Relaxed point defects in TiZnIn2O6 (Ibca)

Each is one defect in a periodic cell, named by the atoms that it adds and removes. Nearby atoms may have rearranged, and its site needn't be the most stable one. Unless it was free, the lattice is the bulk crystal's, which may come from another functional.

Ti in place of one Zn atom (In16O48Ti9Zn7, charge +2), loosely relaxed in r2SCAN:
80
Lattice="0 0 9.7845 0 -9.8161 0 9.8827 0 0" pbc="T T T"
In 4.951 -7.329 0.36
In 0 -2.444 0.37
O 8.621 -8.106 1.13
O 1.204 -6.635 1.128
O 6.137 -3.261 1.147
O 3.333 -8.671 1.2
O 6.549 -6.09 1.193
O 1.594 -3.769 1.207
O 3.913 -1.425 1.232
O 8.302 -1.139 1.215
O 5.989 -8.769 1.674
O 3.757 -6.076 1.683
O 8.709 -3.772 1.687
O 1.221 -1.152 1.651
Ti 2.414 -7.35 2.379
Zn 0.34 -4.927 2.423
Zn 5.263 -4.911 2.442
Ti 7.476 -2.529 2.432
Ti 4.575 -0.002 2.445
Zn 9.561 -0.007 2.443
Ti 7.474 -7.294 2.453
Ti 2.411 -2.474 2.509
O 1.215 -8.67 3.232
O 8.704 -6.053 3.197
O 3.762 -3.745 3.2
O 5.991 -1.053 3.208
O 3.902 -8.381 3.649
O 8.299 -8.683 3.668
O 6.131 -6.555 3.737
O 1.588 -6.048 3.677
O 6.554 -3.727 3.692
O 3.34 -1.143 3.685
O 1.214 -3.174 3.76
O 8.626 -1.709 3.754
In -0.001 -7.378 4.513
In 4.951 -2.49 4.524
In 2.471 -9.48 4.937
In 7.372 -5.238 4.935
In 2.471 -4.586 4.903
In 7.421 -0.328 4.903
In 4.958 -7.391 5.273
In 9.861 -2.453 5.33
O 1.201 -8.142 6.049
O 8.668 -6.587 6.018
O 3.339 -6.108 6.037
O 3.747 -3.28 6.049
O 6.142 -1.659 6.027
O 6.556 -8.662 6.084
O 8.28 -3.763 6.096
O 1.61 -1.166 6.086
O 3.773 -8.677 6.541
O 6.104 -6.066 6.576
O 1.183 -3.776 6.556
O 8.705 -1.138 6.56
Ti 2.467 -7.352 7.327
Ti 7.4 -7.374 7.325
Zn 4.613 -4.912 7.337
Zn 9.545 -4.914 7.328
Ti 2.468 -2.47 7.34
Ti 7.402 -2.448 7.345
Zn 0.324 -0.003 7.334
Zn 5.267 -0.003 7.332
O 8.706 -8.683 8.105
O 1.182 -6.046 8.112
O 6.104 -3.753 8.094
O 3.771 -1.144 8.125
O 1.61 -8.653 8.584
O 6.144 -8.16 8.645
O 3.749 -6.542 8.618
O 8.281 -6.057 8.57
O 3.339 -3.713 8.633
O 8.668 -3.235 8.647
O 1.199 -1.676 8.619
O 6.556 -1.157 8.584
In 9.859 -7.369 9.34
In 4.957 -2.429 9.396
In 7.374 -4.584 9.733
In 2.472 -0.34 9.732
In 7.426 -9.493 9.765
In 2.472 -5.238 9.763

Ti in place of one Zn atom (In16O48Ti9Zn7, charge +1, atomic moments summing to 0.9 μB), loosely relaxed in r2SCAN:
80
Lattice="0 0 9.7845 0 -9.8161 0 9.8827 0 0" pbc="T T T"
In 7.41 -9.481 0
In 2.468 -5.247 0.002
In 4.954 -7.334 0.36
In 0.005 -2.449 0.384
O 8.633 -8.118 1.138
O 1.179 -6.588 1.141
O 6.132 -3.266 1.145
O 3.35 -8.681 1.155
O 6.557 -6.082 1.184
O 1.595 -3.755 1.195
O 3.879 -1.482 1.215
O 8.301 -1.142 1.205
O 1.212 -1.135 1.643
O 6.021 -8.737 1.67
O 3.772 -6.071 1.665
O 8.704 -3.768 1.679
Ti 4.562 -9.815 2.443
Ti 2.453 -7.385 2.395
Zn 0.347 -4.926 2.421
Zn 5.262 -4.912 2.439
Ti 7.463 -2.519 2.431
Zn 9.559 -0.007 2.45
Ti 7.462 -7.301 2.454
Ti 2.438 -2.447 2.491
O 8.685 -6.053 3.198
O 3.77 -3.752 3.207
O 6.017 -1.086 3.201
O 1.206 -8.69 3.252
O 8.294 -8.678 3.679
O 3.888 -8.354 3.683
O 6.123 -6.559 3.737
O 1.565 -6.044 3.69
O 6.554 -3.739 3.699
O 1.196 -3.196 3.747
O 8.637 -1.697 3.748
O 3.337 -1.152 3.721
In 0.005 -7.368 4.497
In 4.95 -2.491 4.519
In 2.467 -9.476 4.943
In 7.376 -5.248 4.924
In 2.465 -4.579 4.88
In 7.41 -0.337 4.886
In 4.955 -7.383 5.28
In 9.871 -2.451 5.309
O 8.672 -6.589 6.019
O 3.335 -6.1 6.038
O 6.141 -1.666 6.032
O 6.555 -8.667 6.082
O 1.196 -8.135 6.053
O 8.28 -3.763 6.092
O 3.748 -3.284 6.051
O 1.602 -1.163 6.094
O 3.77 -8.673 6.558
O 6.109 -6.061 6.574
O 1.179 -3.776 6.554
O 8.703 -1.14 6.56
Ti 7.413 -7.374 7.329
Ti 2.464 -7.343 7.329
Zn 4.609 -4.912 7.334
Zn 9.55 -4.912 7.328
Ti 2.469 -2.48 7.34
Ti 7.41 -2.447 7.341
Zn 0.325 -0.002 7.337
Zn 5.272 -0.002 7.334
O 8.708 -8.678 8.112
O 1.18 -6.042 8.109
O 6.107 -3.757 8.097
O 3.773 -1.152 8.11
O 1.605 -8.652 8.582
O 6.145 -8.154 8.63
O 3.751 -6.539 8.613
O 8.281 -6.057 8.573
O 3.335 -3.722 8.632
O 8.672 -3.231 8.644
O 1.195 -1.68 8.617
O 6.555 -1.153 8.588
In 9.874 -7.363 9.368
In 4.954 -2.436 9.396
In 7.383 -4.575 9.743
In 2.474 -0.346 9.725

Ti in place of one In atom (In15O48Ti9Zn8, charge +1), relaxed in r2SCAN:
80
Lattice="0 0 9.7845 0 -9.8161 0 9.8827 0 0" pbc="T T T"
In 4.942 -7.363 0.388
In 9.881 -2.452 0.404
O 8.688 -8.124 1.142
O 1.236 -6.648 1.129
O 6.135 -3.223 1.144
O 3.711 -1.728 1.135
O 3.364 -8.687 1.203
O 6.557 -6.056 1.201
O 1.566 -3.776 1.2
O 8.282 -1.149 1.194
O 6.15 -8.655 1.711
O 3.764 -6.062 1.704
O 8.682 -3.769 1.698
O 1.174 -1.13 1.696
Ti 7.417 -7.415 2.432
Ti 2.455 -7.297 2.442
Ti 7.403 -2.495 2.429
Ti 2.487 -2.403 2.43
Zn 4.597 -9.765 2.493
Zn 5.286 -4.912 2.454
Zn 0.329 -4.814 2.511
Zn 9.544 -0.047 2.473
O 3.763 -3.785 3.228
O 6.094 -1.109 3.23
O 1.066 -8.61 3.308
O 8.846 -6.098 3.318
O 8.381 -8.602 3.746
O 3.716 -8.154 3.742
O 6.197 -6.592 3.744
O 1.533 -6.123 3.739
O 6.577 -3.774 3.685
O 1.183 -3.286 3.747
O 8.672 -1.638 3.74
O 3.281 -1.135 3.684
Ti 0 -7.362 4.402
In 4.937 -2.452 4.43
In 2.431 -9.437 4.903
In 7.452 -5.279 4.899
In 2.478 -4.551 4.894
In 7.404 -0.347 4.889
In 4.943 -7.359 5.264
In 9.881 -2.451 5.273
O 1.223 -7.789 5.86
O 8.664 -6.924 5.864
O 3.668 -3.035 5.983
O 6.211 -1.862 5.982
O 6.443 -8.771 6.088
O 3.444 -5.948 6.082
O 8.378 -3.873 6.096
O 1.502 -1.031 6.093
O 3.69 -8.597 6.559
O 6.195 -6.123 6.556
O 1.218 -3.693 6.581
O 8.663 -1.211 6.573
Ti 7.472 -7.402 7.278
Ti 2.414 -7.32 7.285
Ti 7.362 -2.459 7.306
Ti 2.517 -2.446 7.312
Zn 5.215 -9.697 7.438
Zn 4.667 -5.026 7.435
Zn 9.615 -4.745 7.473
Zn 0.268 -0.161 7.467
O 8.728 -8.744 8.131
O 1.154 -5.979 8.141
O 6.093 -3.834 8.134
O 3.789 -1.072 8.143
O 1.621 -8.61 8.501
O 8.264 -6.113 8.506
O 6.129 -8.206 8.642
O 3.753 -6.513 8.638
O 3.312 -3.705 8.566
O 6.569 -1.204 8.568
O 8.703 -3.302 8.659
O 1.177 -1.6 8.659
In 9.882 -7.365 9.355
In 4.941 -2.455 9.368
In 7.43 -9.497 9.77
In 2.459 -5.223 9.78
In 7.4 -4.597 9.761
In 2.477 -0.306 9.767

In in place of one O atom (In17O47Ti8Zn8, charge +1), loosely relaxed in r2SCAN:
80
Lattice="0 0 9.7845 0 -9.8161 0 9.8827 0 0" pbc="T T T"
In 7.52 -4.532 0.009
In 2.505 -0.382 0.014
In 4.984 -7.343 0.462
In 9.85 -2.368 0.506
In 3.266 -5.254 0.852
O 8.747 -8.04 1.138
O 1.527 -6.734 1.066
O 3.435 -8.728 1.227
O 6.652 -6.013 1.23
O 6.223 -3.203 1.18
O 3.763 -1.717 1.188
O 8.291 -1.063 1.26
O 1.815 -3.86 1.459
O 6.195 -8.641 1.679
O 8.759 -3.71 1.743
O 1.215 -1.185 1.732
Ti 7.515 -7.343 2.413
Zn 4.697 -9.801 2.486
Ti 2.329 -7.624 2.483
Zn 5.465 -4.88 2.509
Ti 2.507 -2.422 2.507
Ti 7.415 -2.417 2.494
Zn 9.49 -0.085 2.549
Zn 0.349 -4.803 2.606
O 1.14 -8.802 3.185
O 8.765 -6.031 3.263
O 3.878 -3.873 3.309
O 6.14 -1.13 3.253
O 8.29 -8.654 3.702
O 3.775 -8.211 3.706
O 6.119 -6.522 3.719
O 1.654 -6.154 3.666
O 6.635 -3.701 3.758
O 8.731 -1.658 3.78
O 3.398 -1.225 3.785
O 1.232 -3.279 3.855
In 0.01 -7.395 4.519
In 4.984 -2.494 4.56
In 2.549 -9.539 4.924
In 7.373 -5.268 4.907
In 2.52 -4.644 4.918
In 7.44 -0.327 4.932
In 4.951 -7.375 5.255
In 9.875 -2.502 5.362
O 1.157 -8.367 5.941
O 8.595 -6.662 5.981
O 6.542 -8.646 6.094
O 3.368 -6.144 6.085
O 8.274 -3.785 6.148
O 3.793 -3.31 6.136
O 6.128 -1.614 6.064
O 1.665 -1.236 6.115
O 3.8 -8.768 6.511
O 6.088 -6.043 6.588
O 1.209 -3.848 6.61
O 8.744 -1.117 6.554
Zn 9.391 -5.195 7.047
Zn 0.247 -9.669 7.228
Ti 2.571 -2.332 7.268
Zn 5.292 -0.027 7.309
Ti 2.56 -7.45 7.384
Ti 7.324 -7.378 7.386
Zn 4.597 -4.951 7.389
Ti 7.382 -2.442 7.395
O 1.059 -6.36 7.683
O 8.669 -8.631 8.148
O 6.137 -3.758 8.129
O 3.795 -1.188 8.13
O 1.554 -8.813 8.582
O 8.268 -6.037 8.556
O 6.462 -1.068 8.611
O 6.124 -8.092 8.673
O 3.65 -6.764 8.661
O 1.359 -1.916 8.737
In 1.213 -4.409 8.805
O 3.404 -3.972 8.761
O 8.508 -2.879 8.77
In 0.084 -7.325 9.367
In 4.977 -2.483 9.424
In 7.444 -9.449 9.78

In in place of one O atom (In17O47Ti8Zn8, charge +3), loosely relaxed in r2SCAN:
80
Lattice="0 0 9.7845 0 -9.8161 0 9.8827 0 0" pbc="T T T"
In 4.909 -7.274 0.402
In 9.872 -2.448 0.395
O 1.415 -6.795 1.01
O 3.707 -1.771 1.14
O 3.392 -8.777 1.178
O 8.698 -8.123 1.171
O 6.576 -6.034 1.163
O 1.7 -3.982 1.237
O 6.199 -3.199 1.174
O 8.283 -1.104 1.176
O 6.12 -8.597 1.687
O 8.724 -3.705 1.678
O 1.173 -1.185 1.671
In 3.27 -5.341 2.037
Ti 2.258 -7.796 2.37
Zn 4.686 -9.761 2.5
Ti 7.435 -7.393 2.451
Zn 5.785 -4.787 2.483
Ti 2.464 -2.292 2.466
Ti 7.452 -2.35 2.457
Zn 9.438 -0.05 2.464
Zn 0.242 -4.761 2.598
O 6.116 -1.106 3.237
O 1.053 -8.83 3.255
O 8.759 -6.014 3.282
O 3.827 -3.798 3.282
O 1.769 -6.099 3.527
O 8.217 -8.611 3.72
O 3.697 -8.229 3.7
O 6.13 -6.488 3.723
O 1.219 -3.299 3.749
O 8.73 -1.594 3.743
O 3.337 -1.192 3.715
O 6.684 -3.647 3.781
In 9.856 -7.345 4.523
In 5.003 -2.451 4.533
In 7.43 -0.311 4.948
In 2.499 -9.527 4.955
In 7.418 -5.249 4.957
In 2.426 -4.594 5.009
In 4.926 -7.356 5.232
In 0.009 -2.471 5.302
O 1.155 -8.221 5.98
O 3.805 -3.282 6.024
O 6.479 -8.653 6.086
O 8.627 -6.626 6.065
O 3.297 -6.132 6.091
O 8.325 -3.752 6.095
O 6.19 -1.672 6.067
O 1.638 -1.202 6.109
O 3.751 -8.71 6.549
O 6.062 -6.037 6.551
O 1.219 -3.791 6.613
O 8.757 -1.123 6.553
Zn 0.255 -9.703 7.213
Zn 4.695 -4.806 7.23
Ti 2.523 -7.469 7.312
Zn 9.463 -4.909 7.305
Ti 2.509 -2.429 7.306
Zn 5.307 -9.797 7.364
Ti 7.365 -7.344 7.363
Ti 7.429 -2.42 7.366
O 1.002 -6.171 7.947
O 8.61 -8.678 8.105
O 6.202 -3.74 8.109
O 3.838 -1.158 8.096
O 1.523 -8.794 8.524
O 3.481 -3.814 8.516
O 8.232 -6.093 8.604
O 8.756 -3.259 8.624
O 6.588 -1.161 8.617
O 6.046 -8.141 8.654
O 3.544 -6.705 8.689
O 1.372 -1.921 8.725
In 2.149 -5.138 9.28
In 9.853 -7.443 9.352
In 4.983 -2.481 9.391
In 2.528 -0.395 9.679
In 7.369 -9.432 9.78
In 7.458 -4.544 9.757

In in place of one O atom (In17O47Ti8Zn8, charge +5), loosely relaxed in r2SCAN:
80
Lattice="0 0 9.7845 0 -9.8161 0 9.8827 0 0" pbc="T T T"
In 7.445 -9.444 0.016
In 5.02 -7.22 0.264
In 0.017 -2.319 0.404
O 3.455 -8.607 1.019
O 1.61 -3.635 1.149
O 6.085 -3.249 1.107
O 3.764 -1.613 1.133
O 8.819 -8.138 1.235
O 6.68 -6.01 1.175
O 8.287 -1.106 1.236
O 1.321 -6.437 1.32
O 3.888 -5.979 1.535
O 6.206 -8.589 1.63
O 8.704 -3.733 1.613
O 1.2 -1.005 1.699
Ti 2.715 -7.455 2.232
Zn 4.652 -9.794 2.343
Ti 7.448 -7.236 2.348
Zn 0.333 -4.758 2.348
Zn 5.246 -4.728 2.295
Zn 9.671 -9.633 2.424
Ti 7.488 -2.509 2.397
Ti 2.525 -2.37 2.381
O 5.961 -1.267 2.991
O 1.373 -8.378 3.21
O 3.67 -3.776 3.193
O 8.95 -5.963 3.303
O 3.911 -8.163 3.619
O 6.497 -3.84 3.62
O 1.104 -3.406 3.71
O 3.334 -1.175 3.689
O 6.402 -6.705 3.781
O 8.539 -1.84 3.784
O 8.579 -8.782 3.922
In 7.1 -0.375 4.413
In 0.289 -7.098 4.517
In 4.944 -2.556 4.46
In 2.519 -9.444 4.831
In 7.512 -5.186 4.85
In 2.466 -4.429 4.906
In 5.077 -7.439 5.195
In 0.029 -2.455 5.252
O 2.161 -6.356 5.47
O 6.324 -1.779 5.88
O 6.502 -8.849 5.981
O 0.922 -8.5 6.047
O 1.849 -1.273 5.982
O 8.561 -6.736 6.068
O 8.406 -3.792 6.121
O 3.916 -3.457 6.069
In 8.698 -8.907 6.172
O 3.683 -8.445 6.456
O 5.986 -5.993 6.485
O 1.292 -3.673 6.634
O 8.95 -1.112 6.666
Ti 2.356 -7.293 7.275
Ti 2.605 -2.491 7.322
Ti 7.431 -2.398 7.271
Zn 5.284 -9.701 7.35
Zn 4.723 -4.776 7.405
Zn 0.796 -0.304 7.438
Ti 7.304 -6.958 7.537
Zn 9.671 -4.64 7.511
O 6.233 -3.676 8.078
O 3.859 -1.035 8.058
O 8.607 -8.478 8.223
O 1.101 -5.979 8.214
O 3.692 -6.441 8.369
O 6.094 -8.064 8.544
O 6.627 -1.064 8.508
O 1.623 -8.605 8.563
O 8.266 -5.916 8.648
O 3.476 -3.678 8.632
O 8.783 -3.151 8.631
O 1.373 -1.717 8.673
In 5.034 -2.322 9.358
In 0.065 -7.304 9.488
In 2.553 -0.322 9.733
In 2.48 -5.132 9.75
In 7.446 -4.391 9.772

In in place of one O atom (In17O47Ti8Zn8, charge -1), loosely relaxed in r2SCAN:
80
Lattice="0 0 9.7845 0 -9.8161 0 9.8827 0 0" pbc="T T T"
In 0.019 -2.408 0.338
In 5.012 -7.347 0.379
O 3.426 -8.634 1.1
O 8.796 -8.24 1.15
O 6.173 -3.183 1.054
O 3.756 -1.526 1.127
O 6.626 -6.049 1.198
O 1.556 -3.699 1.153
O 8.282 -1.165 1.181
O 1.182 -6.483 1.305
O 3.868 -5.986 1.542
O 6.198 -8.696 1.621
O 8.684 -3.749 1.615
O 1.159 -1.083 1.686
Zn 5.45 -4.695 2.147
Ti 2.432 -7.532 2.286
Zn 9.583 -9.769 2.376
Ti 7.48 -7.38 2.416
Zn 0.288 -4.825 2.423
Ti 7.488 -2.437 2.438
Zn 4.663 -0.026 2.403
Ti 2.403 -2.404 2.508
O 3.869 -3.569 2.824
O 8.792 -6.072 3.166
O 6.097 -1.179 3.223
O 1.209 -8.579 3.272
O 6.568 -3.811 3.626
O 8.409 -8.805 3.675
O 3.835 -8.332 3.679
O 1.203 -3.354 3.749
O 8.66 -1.775 3.741
O 3.25 -1.215 3.746
O 6.444 -6.944 3.836
In 3.557 -5.509 3.772
In 4.902 -2.538 4.437
In 9.817 -7.423 4.562
In 2.483 -9.45 4.914
In 7.368 -5.285 4.889
In 7.372 -0.353 4.865
In 4.951 -7.382 5.278
In 0.005 -2.442 5.289
In 1.325 -5.197 5.381
O 8.413 -6.839 5.977
O 3.714 -3.193 6.03
O 6.148 -1.791 5.968
O 1.607 -1.164 6.035
O 6.433 -8.784 6.113
O 1.125 -8.267 6.12
O 8.281 -3.827 6.092
O 3.056 -5.986 6.323
O 8.674 -1.148 6.51
O 3.721 -8.62 6.579
O 6.027 -6.075 6.628
O 1.08 -3.6 6.789
Zn 4.527 -4.838 7.235
Ti 2.539 -2.431 7.225
Ti 7.343 -7.4 7.342
Ti 7.332 -2.449 7.278
Zn 5.238 -9.77 7.399
Ti 2.5 -7.413 7.436
Zn 0.285 -0.006 7.365
Zn 9.459 -4.774 7.54
O 8.67 -8.681 8.148
O 6.081 -3.753 8.07
O 3.761 -1.086 8.084
O 1.068 -5.956 8.257
O 6.066 -8.242 8.63
O 8.203 -6.072 8.577
O 3.341 -3.713 8.598
O 8.665 -3.213 8.622
O 1.138 -1.502 8.614
O 6.552 -1.176 8.553
O 1.564 -8.56 8.715
O 3.705 -6.61 8.679
In 9.844 -7.312 9.423
In 4.896 -2.41 9.373
In 7.395 -4.53 9.716
In 7.429 -9.499 9.76
In 2.461 -5.204 9.782
In 2.465 -0.32 9.753

In in place of one O atom (In17O47Ti8Zn8, charge +2, atomic moments summing to 0.8 μB), loosely relaxed in r2SCAN:
80
Lattice="0 0 9.7845 0 -9.8161 0 9.8827 0 0" pbc="T T T"
In 7.426 -9.439 0.011
In 7.497 -4.543 0.018
In 4.974 -7.349 0.464
In 9.81 -2.332 0.499
In 3.28 -5.236 0.967
O 1.501 -6.703 1.073
O 3.414 -8.733 1.23
O 8.738 -8.057 1.163
O 6.625 -6.021 1.234
O 6.215 -3.203 1.184
O 3.739 -1.74 1.167
O 1.712 -3.864 1.305
O 8.271 -1.062 1.26
O 6.178 -8.64 1.691
O 8.748 -3.71 1.726
O 1.203 -1.176 1.71
Ti 7.499 -7.348 2.433
Zn 4.688 -9.784 2.494
Ti 2.314 -7.628 2.471
Zn 5.482 -4.889 2.527
Ti 2.484 -2.396 2.502
Ti 7.406 -2.429 2.499
Zn 9.474 -0.068 2.547
Zn 0.333 -4.818 2.571
O 1.127 -8.799 3.199
O 8.748 -6.024 3.264
O 3.842 -3.873 3.254
O 6.12 -1.129 3.256
O 8.276 -8.65 3.718
O 3.761 -8.191 3.71
O 6.115 -6.52 3.738
O 1.642 -6.143 3.654
O 6.621 -3.703 3.761
O 1.237 -3.28 3.809
O 8.726 -1.657 3.774
O 3.356 -1.218 3.759
In 9.881 -7.378 4.518
In 4.976 -2.489 4.536
In 2.533 -9.499 4.918
In 7.375 -5.266 4.921
In 2.518 -4.654 4.901
In 7.436 -0.336 4.934
In 4.95 -7.375 5.269
In 9.876 -2.509 5.341
O 1.155 -8.307 5.967
O 8.606 -6.652 6.009
O 6.547 -8.653 6.106
O 3.357 -6.131 6.107
O 8.291 -3.788 6.133
O 3.787 -3.299 6.107
O 6.148 -1.65 6.064
O 1.654 -1.204 6.095
O 3.795 -8.763 6.519
O 6.092 -6.047 6.603
O 1.223 -3.841 6.602
O 8.755 -1.129 6.56
Zn 9.387 -5.18 7.088
Zn 0.22 -9.636 7.198
Ti 2.599 -2.287 7.21
Zn 5.325 -0.019 7.316
Ti 2.568 -7.443 7.396
Ti 7.337 -7.377 7.397
Zn 4.622 -4.965 7.398
Ti 7.406 -2.447 7.391
O 1.077 -6.27 7.827
O 6.166 -3.751 8.131
O 3.818 -1.181 8.115
O 8.661 -8.633 8.159
O 1.536 -8.834 8.572
O 8.296 -6.042 8.593
O 6.516 -1.104 8.616
O 6.121 -8.108 8.677
O 3.659 -6.814 8.665
O 8.627 -3.026 8.722
O 1.404 -2.025 8.737
In 1.366 -4.34 8.764
O 3.472 -4.02 8.781
In 0.078 -7.362 9.395
In 4.989 -2.484 9.421
In 2.505 -0.393 9.782

In in place of one O atom (In17O47Ti8Zn8, charge +4, atomic moments summing to 0.7 μB), loosely relaxed in r2SCAN:
80
Lattice="0 0 9.7845 0 -9.8161 0 9.8827 0 0" pbc="T T T"
In 5.059 -7.272 0.386
In 9.853 -2.366 0.411
O 3.456 -8.678 1.063
O 1.591 -3.663 1.143
O 6.073 -3.296 1.072
O 3.743 -1.67 1.148
O 8.791 -8.167 1.183
O 6.675 -6.04 1.206
O 8.24 -1.131 1.206
O 1.291 -6.473 1.277
O 3.863 -6.008 1.632
O 8.655 -3.74 1.565
O 6.2 -8.633 1.653
O 1.156 -1.031 1.682
Ti 2.698 -7.493 2.235
Zn 0.297 -4.73 2.313
Zn 5.234 -4.736 2.311
Zn 4.65 -9.814 2.397
Zn 9.669 -9.62 2.403
Ti 7.456 -7.29 2.403
Ti 7.435 -2.461 2.376
Ti 2.487 -2.401 2.412
O 6.009 -1.205 3.091
O 1.325 -8.412 3.181
O 8.835 -5.962 3.162
O 3.654 -3.757 3.194
O 6.448 -3.82 3.636
O 3.839 -8.134 3.665
O 1.102 -3.355 3.698
O 8.541 -1.868 3.735
O 3.284 -1.141 3.691
O 6.363 -6.731 3.809
O 8.544 -8.763 3.866
In 0.456 -6.819 4.315
In 4.903 -2.497 4.447
In 7.206 -0.411 4.619
In 7.493 -5.186 4.813
In 2.511 -9.438 4.889
In 2.414 -4.563 4.874
In 4.991 -7.356 5.246
In 0.011 -2.423 5.252
O 1.178 -8.057 5.923
In 8.985 -8.663 6.018
O 8.749 -6.53 5.997
O 3.332 -6.072 6.003
O 3.746 -3.271 6.004
O 6.117 -1.621 5.966
O 6.701 -8.622 6.092
O 8.28 -3.693 6.069
O 1.646 -1.136 6.086
O 8.788 -0.973 6.431
O 3.819 -8.644 6.515
O 6.083 -5.952 6.544
O 1.183 -3.725 6.572
Zn 5.295 -0.053 7.234
Zn 4.56 -4.82 7.255
Ti 2.534 -2.477 7.275
Ti 7.374 -2.467 7.3
Ti 2.552 -7.352 7.396
Ti 7.226 -7.076 7.449
Zn 9.612 -4.842 7.354
Zn 0.467 -0.344 7.645
O 6.138 -3.705 8.011
O 3.777 -1.143 8.069
O 8.819 -8.652 8.158
O 1.206 -6.048 8.158
O 1.664 -8.689 8.542
O 6.549 -1.077 8.53
O 6.202 -8.04 8.63
O 3.767 -6.592 8.617
O 8.299 -5.993 8.576
O 3.399 -3.757 8.56
O 8.687 -3.12 8.582
O 1.271 -1.75 8.686
In 4.965 -2.402 9.345
In 0.081 -7.329 9.439
In 7.424 -4.485 9.73
In 2.529 -0.38 9.745
In 7.453 -9.459 9.764
In 2.491 -5.176 9.779

In in place of one Zn atom (In17O48Ti8Zn7, charge +1), relaxed in r2SCAN:
80
Lattice="0 0 9.7845 0 -9.8161 0 9.8827 0 0" pbc="T T T"
In 4.957 -7.317 0.362
In 9.874 -2.443 0.386
O 3.311 -8.627 1.136
O 8.683 -8.122 1.133
O 1.186 -6.575 1.14
O 6.159 -3.208 1.15
O 6.547 -6.039 1.197
O 1.608 -3.766 1.19
O 3.762 -1.625 1.157
O 8.291 -1.142 1.206
O 6.133 -8.662 1.608
O 3.76 -6.053 1.669
O 8.724 -3.771 1.675
O 1.191 -1.158 1.676
Ti 2.419 -7.305 2.422
Ti 7.462 -7.326 2.444
Zn 0.328 -4.916 2.435
Zn 5.272 -4.909 2.441
Ti 7.463 -2.498 2.443
In 4.578 -0.003 2.442
Zn 9.558 -0.004 2.442
Ti 2.414 -2.513 2.463
O 1.185 -8.664 3.212
O 8.72 -6.051 3.206
O 3.765 -3.769 3.216
O 6.134 -1.158 3.276
O 8.285 -8.679 3.678
O 3.759 -8.193 3.724
O 6.154 -6.609 3.734
O 1.605 -6.054 3.693
O 6.552 -3.778 3.687
O 1.191 -3.239 3.746
O 3.313 -1.193 3.748
O 8.685 -1.697 3.751
In 9.873 -7.378 4.496
In 4.958 -2.502 4.522
In 2.453 -9.474 4.913
In 7.401 -5.26 4.905
In 2.468 -4.571 4.909
In 7.437 -0.349 4.912
In 4.944 -7.373 5.285
In 9.875 -2.463 5.313
O 1.197 -8.132 6.037
O 8.678 -6.587 6.024
O 6.542 -8.675 6.078
O 3.335 -6.079 6.065
O 8.272 -3.765 6.094
O 3.747 -3.264 6.056
O 6.145 -1.69 6.054
O 1.594 -1.155 6.095
O 3.763 -8.675 6.564
O 6.109 -6.054 6.556
O 1.177 -3.773 6.558
O 8.707 -1.147 6.571
Ti 2.472 -7.365 7.326
Ti 7.401 -7.362 7.331
Zn 4.61 -4.912 7.336
Zn 9.548 -4.911 7.331
Ti 2.475 -2.455 7.34
Ti 7.402 -2.458 7.339
Zn 0.324 -0.003 7.335
Zn 5.272 -0.004 7.33
O 8.709 -8.674 8.097
O 1.176 -6.048 8.109
O 6.109 -3.767 8.114
O 3.762 -1.147 8.101
O 1.595 -8.663 8.575
O 6.147 -8.13 8.616
O 3.747 -6.555 8.614
O 8.272 -6.055 8.573
O 3.334 -3.741 8.604
O 8.678 -3.235 8.642
O 1.195 -1.684 8.631
O 6.541 -1.145 8.59
In 9.874 -7.357 9.356
In 4.944 -2.448 9.383
In 7.438 -9.473 9.756
In 2.467 -5.25 9.758
In 7.401 -4.562 9.763
In 2.454 -0.346 9.754

In in place of one Ti atom (In17O48Ti7Zn8, charge -1), loosely relaxed in r2SCAN:
80
Lattice="0 0 9.7845 0 -9.8161 0 9.8827 0 0" pbc="T T T"
In 7.432 -9.471 0.012
In 7.437 -4.56 0.001
In 4.962 -7.341 0.372
In 0.018 -2.439 0.409
O 3.483 -8.733 1.11
O 1.084 -6.406 1.1
O 6.161 -3.237 1.141
O 3.749 -1.722 1.148
O 8.733 -8.18 1.167
O 6.611 -6.07 1.173
O 1.621 -3.702 1.183
O 8.279 -1.16 1.202
O 3.841 -5.953 1.521
O 1.186 -1.109 1.65
O 6.172 -8.662 1.657
O 8.724 -3.761 1.681
In 2.471 -7.365 2.446
Ti 7.413 -7.365 2.445
Zn 0.31 -4.946 2.43
Zn 5.277 -4.905 2.425
Ti 2.471 -2.456 2.445
Ti 7.414 -2.457 2.445
Zn 4.634 -9.784 2.464
Zn 9.549 -0.008 2.464
O 8.655 -6.067 3.236
O 3.757 -3.804 3.24
O 6.102 -1.152 3.211
O 1.101 -8.776 3.37
O 8.214 -8.659 3.717
O 6.094 -6.549 3.725
O 6.547 -3.753 3.687
O 1.194 -3.194 3.743
O 8.665 -1.675 3.749
O 3.323 -1.211 3.708
O 3.859 -8.324 3.792
O 1.462 -5.998 3.783
In 9.864 -7.389 4.52
In 4.926 -2.474 4.482
In 2.476 -9.504 4.906
In 7.395 -5.257 4.878
In 2.451 -4.558 4.894
In 7.389 -0.354 4.89
In 4.948 -7.383 5.294
In -0.001 -2.441 5.288
O 8.667 -6.591 6.042
O 3.345 -6.076 6.045
O 3.736 -3.24 6.046
O 6.141 -1.698 6.036
O 6.547 -8.681 6.106
O 1.197 -8.16 6.092
O 8.276 -3.766 6.084
O 1.603 -1.153 6.107
O 3.767 -8.682 6.607
O 6.117 -6.06 6.562
O 1.163 -3.752 6.568
O 8.703 -1.144 6.564
Zn 0.338 -9.799 7.342
Ti 2.471 -7.365 7.339
Ti 7.413 -7.365 7.338
Zn 4.605 -4.932 7.334
Zn 9.551 -4.919 7.31
Ti 2.472 -2.457 7.338
Ti 7.413 -2.456 7.338
Zn 5.273 -9.809 7.367
O 8.711 -8.671 8.113
O 1.176 -6.048 8.067
O 6.121 -3.77 8.112
O 3.78 -1.161 8.108
O 1.599 -8.654 8.632
O 6.16 -8.139 8.636
O 3.747 -6.57 8.584
O 8.28 -6.049 8.57
O 3.339 -3.761 8.568
O 8.684 -3.214 8.641
O 1.207 -1.672 8.63
O 6.55 -1.146 8.593
In 9.879 -7.347 9.382
In 4.944 -2.472 9.387
In 2.465 -5.227 9.769
In 2.493 -0.356 9.782
